Relaxed surfaces of GdAl23ZrSi5O48 (Pm)

Miller indices refer to the conventional cell with roughly a = 11.8 Å, b = 8.6 Å, c = 9.1 Å, beta = 125.0°. A slab's termination, or an adsorbate's site, needn't be the most stable one. Unless it was free, the lattice is the bulk crystal's, which may come from another functional.

A (10-1) slab (46 Al, 2 Gd, 96 O, 10 Si and 2 Zr atoms, net moment 14 μB), relaxed in r2SCAN with the first 90 atoms held:
156
Lattice="8.6283 0 0 0 9.9819 0 0 0 33.9456" pbc="T T F"
O 1.542 7.506 12.231
O 7.086 7.506 12.231
O 4.314 7.57 12.275
Al 1.416 0.85 12.387
Al 7.212 0.85 12.387
Al 4.314 0.644 12.491
O 4.314 4.128 12.635
O 1.518 4.312 12.678
O 7.11 4.312 12.678
O 0 9.766 12.843
O 2.848 9.544 12.897
O 5.781 9.544 12.897
Si 2.949 7.866 13.436
Si 5.679 7.866 13.436
Zr 0 8.079 13.724
O 0 6.028 13.959
O 2.902 6.186 13.958
O 5.727 6.186 13.958
O 1.462 1.639 14.096
O 4.314 1.577 14.133
O 7.166 1.639 14.096
Al 4.314 5.043 14.29
Al 1.488 4.993 14.37
Al 7.14 4.993 14.37
O 4.314 8.175 14.565
O 1.719 8.183 14.752
O 6.91 8.183 14.752
Al 0 2.127 14.897
Al 2.884 2.099 14.977
Al 5.744 2.099 14.977
O 0 3.892 15.09
O 2.893 3.904 15.062
O 5.735 3.904 15.062
O 4.314 5.697 16.244
Al 4.314 7.496 16.215
O 1.435 5.695 16.282
O 7.193 5.695 16.282
Al 1.503 7.482 16.374
Al 7.126 7.482 16.374
O 0 1.485 16.537
O 2.885 1.529 16.641
O 5.743 1.529 16.641
Al 0 4.524 16.929
Al 2.89 4.558 16.975
Al 5.738 4.558 16.975
O 0 8.029 17.04
O 2.942 8 17.147
O 5.686 8 17.147
O 1.444 3.468 17.388
O 4.314 3.472 17.409
O 7.185 3.468 17.388
Si 1.425 1.74 17.752
Si 7.203 1.74 17.752
Si 4.314 1.789 17.836
O 1.468 0.067 18.162
O 7.16 0.067 18.162
O 4.314 0.107 18.258
O 2.88 5.496 18.617
O 5.748 5.496 18.617
Al 2.893 9.004 18.706
Al 5.735 9.004 18.706
O 0 1.992 18.799
O 0 5.393 18.773
Al 0 9.117 18.762
O 2.856 2.043 18.965
O 5.772 2.043 18.965
Al 4.314 6.052 19.445
O 1.46 7.865 19.394
O 7.168 7.865 19.394
Al 1.484 6.111 19.457
Al 7.145 6.111 19.457
O 4.314 7.852 19.478
Gd 0 3.362 20.47
O 0 9.667 20.503
O 2.887 9.681 20.585
O 5.742 9.681 20.585
Al 2.836 1.499 20.654
Al 5.793 1.499 20.654
O 1.542 5.375 21.078
O 4.314 5.44 21.122
O 7.086 5.375 21.078
Al 1.416 8.701 21.234
Al 7.212 8.701 21.234
Al 4.314 8.496 21.338
O 4.314 1.998 21.482
O 1.518 2.182 21.525
O 7.11 2.182 21.525
O 2.848 7.414 21.744
O 5.781 7.414 21.744
O 0 7.636 21.69
O 2.899 3.705 7.977
O 5.73 3.705 7.978
O 0 3.826 8.146
Si 4.314 3.362 8.734
Si 1.48 3.482 8.797
Si 7.149 3.482 8.797
O 4.314 1.697 8.982
O 1.45 1.839 9.07
O 7.179 1.838 9.07
O 2.88 7.604 9.704
O 5.748 7.603 9.704
Al 2.883 0.934 9.967
Al 5.746 0.934 9.967
Al 0 1.035 9.985
O 0 7.315 10.041
O 1.649 4.207 10.215
O 6.981 4.206 10.215
O 4.315 3.898 10.264
O 1.425 9.864 10.437
O 7.203 9.863 10.436
Al 1.485 8.04 10.529
Al 4.314 7.975 10.508
Al 7.142 8.04 10.528
O 4.314 9.877 10.577
Gd 0 5.373 11.536
O 0 1.795 11.57
O 2.861 1.828 11.596
O 5.767 1.828 11.596
Al 2.857 3.78 11.617
Al 5.772 3.78 11.617
Si 2.98 5.761 22.298
Si 5.649 5.761 22.298
Al 0 0.707 22.404
O 4.314 9.704 22.631
O 0 3.918 22.823
O 2.971 4.026 22.767
O 5.657 4.027 22.767
Zr 0 6.001 22.779
O 1.448 9.664 22.861
O 7.18 9.664 22.861
Al 4.314 2.873 23
Al 1.546 3.071 23.363
Al 7.082 3.071 23.363
O 4.314 6.17 23.405
O 1.84 6.032 23.522
O 6.788 6.032 23.522
Al 2.992 9.89 23.77
Al 5.636 9.89 23.771
O 0 1.785 23.862
O 2.964 1.767 23.943
O 5.664 1.767 23.943
O 4.314 8.989 24.856
O 1.762 3.72 25.145
O 6.866 3.72 25.145
Al 1.696 5.546 25.249
Al 6.932 5.546 25.249
O 0 5.924 25.151
Al 4.314 7.071 25.155
Al 0 1.322 25.599
Al 2.74 2.34 25.737
Al 5.888 2.339 25.737
O 2.882 6.532 25.93
O 5.746 6.532 25.93
O 1.569 1.127 26.164
O 7.058 1.125 26.163
O 4.314 2.562 26.318

A (20-1) slab (46 Al, 2 Gd, 96 O, 10 Si and 2 Zr atoms, net moment 14 μB), relaxed in r2SCAN with the first 64 atoms held:
156
Lattice="8.6283 0 0 0 14.999 0 0 0 27.594" pbc="T T F"
Al 4.314 2.776 11.702
Al 1.416 3.002 11.74
Al 7.212 3.002 11.74
O 0 4.213 11.719
O 0 7.082 11.703
Al 0 10.229 11.686
Al 2.89 10.229 11.743
Al 5.738 10.229 11.743
O 2.887 4.176 11.793
O 5.742 4.176 11.793
O 4.314 11.58 11.825
O 2.856 7.025 11.867
O 5.772 7.025 11.867
O 1.435 11.557 11.855
O 7.193 11.557 11.855
O 4.314 14.572 11.931
O 1.719 14.468 12.087
O 6.91 14.468 12.087
Al 2.836 5.59 12.91
Al 5.793 5.59 12.91
Al 4.314 13.05 12.862
Al 1.503 12.945 12.983
Al 7.126 12.945 12.983
O 1.462 2.632 13.585
O 4.314 2.56 13.578
O 7.166 2.632 13.585
O 2.88 10.019 13.623
O 5.748 10.019 13.623
O 0 9.843 13.689
O 0 12.994 13.844
O 4.314 5.504 13.873
Gd 0 7.202 13.861
O 2.942 12.907 13.912
O 5.686 12.907 13.912
O 1.518 5.627 14.016
O 7.11 5.627 14.016
Al 0 2.553 14.519
Al 2.884 2.484 14.567
Al 5.744 2.484 14.567
Al 4.314 9.979 14.619
Al 1.484 10.019 14.664
Al 7.145 10.019 14.664
O 0 1.068 15.465
O 1.542 8.469 15.539
O 7.086 8.469 15.539
O 2.885 1.042 15.575
O 5.743 1.042 15.575
O 4.314 8.496 15.612
O 1.46 11.473 15.648
O 7.168 11.473 15.648
O 0 3.865 15.717
O 2.893 3.891 15.701
O 5.735 3.891 15.701
Al 4.314 5.267 15.749
O 4.314 11.413 15.708
Al 1.488 5.179 15.785
Al 7.14 5.179 15.785
Al 2.893 12.798 15.764
Al 5.735 12.798 15.764
Al 0 12.857 15.876
O 1.468 13.963 15.941
O 7.16 13.963 15.941
O 4.314 13.94 16.042
O 0 6.257 16.063
O 2.893 2.151 7.695
O 5.735 2.151 7.695
O 4.314 9.581 7.727
O 1.449 9.659 7.723
O 7.179 9.659 7.723
O 0 1.456 8.373
Al 0 9.489 8.527
Al 4.314 1.955 8.577
Al 2.878 9.467 8.556
Al 5.75 9.467 8.556
Al 1.567 1.985 8.682
Al 7.061 1.985 8.682
O 0 8.042 9.62
O 1.809 0.504 9.717
O 6.82 0.504 9.717
O 1.467 3.515 9.706
O 7.161 3.515 9.706
O 2.882 8.037 9.715
O 5.747 8.037 9.715
O 4.314 0.54 9.82
O 4.314 3.471 9.767
O 2.886 10.87 9.822
O 5.742 10.87 9.822
O 0 10.797 9.866
O 0 13.149 9.899
Al 2.884 4.724 9.991
Al 5.744 4.724 9.991
O 1.466 5.922 9.969
O 4.314 5.903 10.039
O 7.163 5.922 9.969
Al 1.47 12.09 10.036
Al 4.314 12.148 10.038
Al 7.158 12.09 10.036
Al 0 4.798 10.073
O 2.898 13.284 10.14
O 5.73 13.284 10.14
Zr 0 0.135 10.506
Si 1.419 7.546 10.663
Si 4.314 7.544 10.736
Si 7.209 7.546 10.663
Si 2.944 0.065 10.891
Si 5.684 0.065 10.891
O 2.858 1.734 11.519
O 5.77 1.734 11.519
O 0 1.839 11.515
O 1.444 9.113 11.496
O 4.314 9.117 11.498
O 7.184 9.113 11.496
O 2.906 6.342 16.136
O 5.722 6.342 16.136
Si 1.432 0.526 16.637
Si 7.196 0.526 16.637
Si 4.314 0.512 16.731
Si 2.963 7.999 16.736
Si 5.665 7.999 16.736
Zr 0 7.937 17.273
O 1.45 2.179 17.43
O 4.314 2.151 17.446
O 7.178 2.179 17.43
Al 0 3.312 17.423
O 2.865 9.746 17.368
O 5.763 9.746 17.368
Al 2.898 3.327 17.463
Al 5.73 3.327 17.463
Al 4.314 10.883 17.455
Al 1.414 11.035 17.488
Al 7.214 11.035 17.488
O 0 0.158 17.642
O 0 12.217 17.582
O 2.842 0.062 17.747
O 5.786 0.062 17.747
O 0 9.88 17.747
O 2.871 12.167 17.729
O 5.757 12.167 17.729
O 1.44 4.555 17.784
O 4.314 4.554 17.779
O 7.188 4.555 17.784
O 4.314 7.557 17.816
O 1.838 7.531 17.939
O 6.79 7.531 17.939
Al 1.58 6.017 18.889
Al 7.048 6.017 18.889
Al 2.854 13.623 18.887
Al 5.775 13.623 18.887
Al 4.314 6.032 18.963
O 0 6.533 19.219
O 4.314 13.559 19.696
O 2.902 5.791 19.871
O 5.727 5.791 19.871
O 1.518 13.606 19.925
O 7.111 13.606 19.925
Gd 0 14.892 19.86

A (001) slab (46 Al, 2 Gd, 96 O, 10 Si and 2 Zr atoms, net moment 14 μB), relaxed in r2SCAN with the first 55 atoms held:
156
Lattice="8.6283 0 0 0 11.8286 0 0 0 29.4034" pbc="T T F"
O 1.46 9.696 12.28
O 7.168 9.696 12.28
O 4.314 9.751 12.346
O 0 3.84 12.395
O 2.893 3.827 12.367
O 5.735 3.827 12.367
Al 1.416 11.628 12.876
Al 7.212 11.628 12.876
Al 0 5.634 13.143
Al 2.89 5.691 13.148
Al 5.738 5.691 13.148
Al 4.314 11.569 13.099
O 1.462 1.601 13.42
O 7.166 1.601 13.42
O 4.314 1.587 13.491
O 2.88 7.543 13.536
O 5.748 7.543 13.536
Al 0 2.524 13.587
Al 1.484 8.579 13.634
Al 7.145 8.579 13.634
Al 2.884 2.565 13.66
Al 5.744 2.565 13.66
O 0 7.591 13.717
Al 4.314 8.53 13.67
O 0 11.262 13.976
O 1.444 5.278 14.237
O 4.314 5.296 14.248
O 7.185 5.278 14.237
O 2.848 11.155 14.177
O 5.781 11.155 14.177
O 0 3.324 15.156
O 2.885 3.432 15.192
O 5.743 3.432 15.192
O 4.314 9.378 15.241
O 1.542 9.303 15.26
O 7.086 9.303 15.26
Si 1.425 4.402 15.771
Si 7.203 4.402 15.771
Si 4.314 4.498 15.791
Si 2.949 10.444 15.791
Si 5.679 10.444 15.791
Zr 0 10.8 15.822
O 0 5.353 16.278
O 4.314 11.493 16.308
O 2.856 5.511 16.35
O 5.772 5.511 16.35
Gd 0 7.512 16.363
O 1.719 11.638 16.427
O 6.91 11.638 16.427
O 1.468 3.599 17.295
O 7.16 3.599 17.295
O 4.314 3.697 17.328
O 2.902 9.719 17.394
O 5.727 9.719 17.394
O 0 9.615 17.513
O 2.293 9.952 7.237
O 2.093 4.693 7.461
O 7.279 4.005 7.613
O 5.68 10.441 7.634
O 4.698 4.494 7.676
O 8.243 9.031 7.839
O 8.428 11.351 7.912
Zr 0.278 5.169 8.112
Si 1.008 10.011 8.052
Si 7.194 10.235 8.208
Si 6.106 4.753 8.419
Si 3.346 5.059 8.408
O 3.365 0.448 8.741
Si 4.699 11.345 8.662
O 6.9 6.202 8.765
O 3.855 6.514 8.868
O 1.035 6.701 8.953
O 5.903 0.585 9.074
Gd 8.536 1.086 9.569
O 1.292 10.187 9.746
O 0.098 4.288 9.924
O 2.998 4.353 9.888
O 7.115 10.192 9.864
O 4.364 10.269 9.885
O 5.816 4.304 9.972
Al 2.988 1.201 10.293
Al 7.139 7.044 10.343
O 1.569 2.174 10.421
Al 4.216 7.132 10.423
Al 1.372 7.19 10.543
Al 5.763 1.329 10.627
O 5.705 8.033 10.592
O 7.197 2.248 10.739
O 2.828 8.143 10.727
O 4.31 2.217 10.764
O 8.503 8.062 10.804
Al 2.844 9.942 10.935
Al 1.515 3.967 11.033
Al 8.586 9.868 11.023
Al 4.347 4.027 11.119
Al 7.255 4.017 11.126
Al 5.717 9.836 11.06
O 8.605 11.708 11.552
O 2.848 11.756 11.604
O 7.207 5.865 11.74
O 5.731 11.773 11.743
O 1.452 5.887 11.782
O 4.318 5.891 11.758
Al 4.314 0.564 17.805
O 0 1.261 17.862
Al 2.805 6.356 17.928
Al 5.823 6.356 17.929
O 2.918 1.527 18.028
O 5.711 1.526 18.029
O 4.314 7.246 17.997
O 1.479 7.475 17.979
O 7.15 7.475 17.979
Al 1.536 0.498 18.095
Al 7.092 0.497 18.094
Al 0 3.037 18.378
Al 4.314 9.009 18.428
Al 2.828 3.331 18.481
Al 5.801 3.331 18.481
Al 1.516 9.269 18.595
Al 7.113 9.269 18.595
O 2.743 5.136 19.207
O 5.885 5.136 19.207
O 1.549 11.062 19.298
O 7.08 11.062 19.298
O 4.314 11.673 19.443
O 1.382 2.823 19.619
O 7.247 2.824 19.619
O 2.976 9.007 19.697
O 5.652 9.007 19.698
O 4.314 2.985 19.824
O 0 8.925 19.826
O 0.001 5.472 20.218
Al 4.314 1.341 20.536
Al 0 7.303 20.553
Al 1.723 5.288 20.719
Al 6.907 5.287 20.719
Al 2.844 10.94 20.705
Al 5.783 10.939 20.705
Al 0 10.5 20.984
O 0 0.503 21.074
Al 4.315 4.323 21.071
O 2.756 0.964 21.234
O 5.872 0.964 21.234
Al 1.236 1.905 21.196
Al 7.392 1.905 21.196
O 1.629 7.073 21.208
O 7 7.072 21.208
Al 2.82 8.446 21.421
Al 5.809 8.445 21.421
O 4.314 10.42 21.563
O 2.761 4.377 21.742
O 5.868 4.376 21.743
O 1.636 9.934 21.669
O 6.992 9.934 21.669
O 4.314 7.72 21.906
O 0 2.816 22.012
